Relaxed point defects in TaMoW2 (Fm-3m)

Each is one defect in a periodic cell, named by the atoms that it adds and removes. Nearby atoms may have rearranged, and its site needn't be the most stable one. Unless it was free, the lattice is the bulk crystal's, which may come from another functional.

Cu in place of one Ta atom (CuMo16Ta15W32), relaxed in r2SCAN:
64
Lattice="-6.3826 6.3826 -6.3826 6.3826 6.3826 -6.3826 6.3826 -6.3826 -6.3826" pbc="T T T"
W 4.786 4.786 -14.365
Ta 3.181 3.181 -12.765
Mo 6.383 3.191 -12.765
Mo 3.191 6.383 -12.765
W 1.581 1.581 -11.184
W 4.783 1.597 -11.168
W 7.982 1.597 -11.168
W 1.597 4.783 -11.168
W 4.786 4.786 -11.166
W 1.597 7.982 -11.168
Mo 0 0 -9.61
Ta 3.181 0 -9.585
Mo 6.383 0 -9.574
Ta 9.585 0 -9.585
Ta 0 3.181 -9.585
Mo 3.191 3.191 -9.574
Ta 6.383 3.202 -9.563
Mo 0 6.383 -9.574
Ta 3.202 6.383 -9.563
Ta 0 9.585 -9.585
W 1.597 -1.597 -7.982
W 4.786 -1.599 -7.98
W 7.98 -1.599 -7.98
W -1.597 1.597 -7.982
W 1.597 1.597 -7.982
W 4.786 1.599 -7.98
W 7.98 1.599 -7.98
W -1.599 4.786 -7.98
W 1.599 4.786 -7.98
W 4.801 4.801 -7.964
W -1.599 7.98 -7.98
W 1.599 7.98 -7.98
Ta 3.202 -3.202 -6.383
Mo 6.383 -3.227 -6.383
Ta 0 0 -6.383
Mo 3.191 0 -6.383
Ta 6.383 0 -6.383
Ta -3.202 3.202 -6.383
Mo 0 3.191 -6.383
Ta 3.202 3.202 -6.383
Mo 6.383 3.227 -6.383
Mo -3.227 6.383 -6.383
Ta 0 6.383 -6.383
Mo 3.227 6.383 -6.383
W 4.801 -4.801 -4.801
W 1.597 -1.597 -4.783
W 4.786 -1.599 -4.786
W -1.597 1.597 -4.783
W 1.597 1.597 -4.783
W 4.786 1.599 -4.786
W -4.801 4.801 -4.801
W -1.599 4.786 -4.786
W 1.599 4.786 -4.786
W 4.801 4.801 -4.801
Mo 3.191 -3.191 -3.191
Mo 0 0 -3.156
Ta 3.181 0 -3.181
Mo -3.191 3.191 -3.191
Ta 0 3.181 -3.181
Mo 3.191 3.191 -3.191
W 1.581 -1.581 -1.581
W -1.581 1.581 -1.581
W 1.581 1.581 -1.581
Cu 0 0 0

Cu in place of one W atom (CuMo16Ta16W31), relaxed in r2SCAN:
64
Lattice="-6.3826 6.3826 -6.3826 6.3826 6.3826 -6.3826 6.3826 -6.3826 -6.3826" pbc="T T T"
W 4.793 4.793 -17.556
Mo 3.193 3.193 -15.95
Mo 6.374 6.374 -15.948
W 4.781 1.6 -14.355
W 1.6 4.781 -14.355
W 4.786 4.786 -14.36
W 1.596 1.596 -14.346
Ta 6.384 0.001 -12.764
Mo 6.377 3.193 -12.767
Ta 9.573 3.19 -12.764
Ta 0.001 6.384 -12.764
Mo 3.193 6.377 -12.767
Ta 3.19 9.573 -12.764
Ta 0.021 0.021 -12.744
Ta 3.17 3.17 -12.744
W 1.596 -1.581 -11.169
W 4.781 -1.59 -11.165
W -1.581 1.596 -11.169
Cu 1.596 1.596 -11.169
W 4.772 1.596 -11.169
W 7.978 1.596 -11.169
W -1.59 4.781 -11.165
W 1.596 4.772 -11.169
W 4.781 4.781 -11.174
W 1.596 7.978 -11.169
Mo 3.193 -3.185 -9.572
Ta 3.17 0.021 -9.595
Mo 6.377 -0.002 -9.572
Ta 9.573 0.001 -9.575
Mo -3.185 3.193 -9.572
Ta 0.021 3.17 -9.595
Mo 3.2 3.2 -9.565
Ta 6.384 3.19 -9.575
Mo -0.002 6.377 -9.572
Ta 3.19 6.384 -9.575
Mo 6.381 6.381 -9.568
Ta 0.001 9.573 -9.575
W 4.793 -4.791 -7.972
W 1.6 -1.59 -7.984
W 4.786 -1.595 -7.979
W -1.59 1.6 -7.984
W 1.596 1.596 -7.993
W 4.781 1.591 -7.984
W 7.978 1.596 -7.978
W -4.791 4.793 -7.972
W -1.595 4.786 -7.979
W 1.591 4.781 -7.984
W 4.788 4.788 -7.977
W 1.596 7.978 -7.978
Mo 6.374 -3.182 -6.391
Ta 0.001 0.001 -6.382
Mo 3.193 -0.002 -6.388
Mo -0.002 3.193 -6.388
Ta 3.19 3.19 -6.382
Mo 6.381 3.197 -6.384
Mo -3.182 6.374 -6.391
Mo 3.197 6.381 -6.384
W 1.596 -1.596 -4.787
W -1.596 1.596 -4.787
W 1.596 1.596 -4.787
W 4.787 1.596 -4.787
W 1.596 4.787 -4.787
Ta 3.19 0.001 -3.192
Ta 0.001 3.19 -3.192

Cu in place of one Mo atom (CuMo15Ta16W32), relaxed in r2SCAN:
64
Lattice="-6.3826 6.3826 -6.3826 6.3826 6.3826 -6.3826 6.3826 -6.3826 -6.3826" pbc="T T T"
W 1.597 1.597 -14.357
W 4.785 1.597 -14.357
W 1.597 4.785 -14.357
W 4.785 4.785 -14.357
Mo 3.191 0.003 -12.762
Mo 0.003 3.191 -12.762
Mo 6.379 3.191 -12.762
Mo 3.191 6.379 -12.762
Ta 3.191 3.191 -12.739
W 1.597 -1.592 -11.168
W 4.785 -1.592 -11.168
W -1.592 1.597 -11.168
W 1.593 1.593 -11.172
W 4.789 1.593 -11.172
W 7.974 1.597 -11.168
W -1.592 4.785 -11.168
W 1.593 4.789 -11.172
W 4.789 4.789 -11.172
W 7.974 4.785 -11.168
W 1.597 7.974 -11.168
W 4.785 7.974 -11.168
Mo 0.003 0.003 -9.574
Ta 3.191 0.027 -9.574
Mo 6.379 0.003 -9.574
Ta 9.574 0 -9.574
Ta 0.027 3.191 -9.574
Cu 3.191 3.191 -9.574
Ta 6.356 3.191 -9.574
Mo 0.003 6.379 -9.574
Ta 3.191 6.356 -9.574
Mo 6.379 6.379 -9.574
Ta 0 9.574 -9.574
W 1.597 -1.592 -7.98
W 4.785 -1.592 -7.98
W -1.592 1.597 -7.98
W 1.593 1.593 -7.976
W 4.789 1.593 -7.976
W 7.974 1.597 -7.98
W -1.592 4.785 -7.98
W 1.593 4.789 -7.976
W 4.789 4.789 -7.976
W 7.974 4.785 -7.98
W 1.597 7.974 -7.98
W 4.785 7.974 -7.98
Ta 3.191 -3.191 -6.383
Ta 0 0 -6.383
Mo 3.191 0.003 -6.386
Ta 6.383 0 -6.383
Ta -3.191 3.191 -6.383
Mo 0.003 3.191 -6.386
Ta 3.191 3.191 -6.409
Mo 6.379 3.191 -6.386
Ta 0 6.383 -6.383
Mo 3.191 6.379 -6.386
W 1.597 1.597 -4.791
W 4.785 1.597 -4.791
W 1.597 4.785 -4.791
W 4.785 4.785 -4.791
Mo 3.191 -3.191 -3.191
Ta 3.191 0 -3.191
Mo -3.191 3.191 -3.191
Ta 0 3.191 -3.191
Mo 3.191 3.191 -3.191
Ta 0 0 0
